Relaxed crystal structures

CaPd3 (P63/mmc), relaxed in r2SCAN:
{"group": "P6_3/mmc", "cell": {"a": 5.85, "c": 4.67}, "sites": [["Ca", "2c", "1/3", "2/3", 0.25], ["Pd", "6h", 0.8394, 0.6788, 0.25]]}

LaPd3 (P63/mmc), relaxed in r2SCAN:
{"group": "P6_3/mmc", "cell": {"a": 5.994, "c": 4.832}, "sites": [["La", "2c", "1/3", "2/3", 0.25], ["Pd", "6h", 0.8428, 0.6856, 0.25]]}

ScPd3 (P63/mmc), relaxed in r2SCAN:
{"group": "P6_3/mmc", "cell": {"a": 5.671, "c": 4.541}, "sites": [["Sc", "2c", "1/3", "2/3", 0.25], ["Pd", "6h", 0.8341, 0.6682, 0.25]]}

MgPd3 (P63/mmc), relaxed in r2SCAN:
{"group": "P6_3/mmc", "cell": {"a": 5.581, "c": 4.526}, "sites": [["Mg", "2c", "1/3", "2/3", 0.25], ["Pd", "6h", 0.8331, 0.6662, 0.25]]}

CaPd3 (Pm-3m), relaxed in BEEF-vdW:
{"group": "Pm-3m", "cell": {"a": 4.171}, "sites": [["Ca", "1a", 0, 0, 0], ["Pd", "3c", 0, 0.5, 0.5]]}
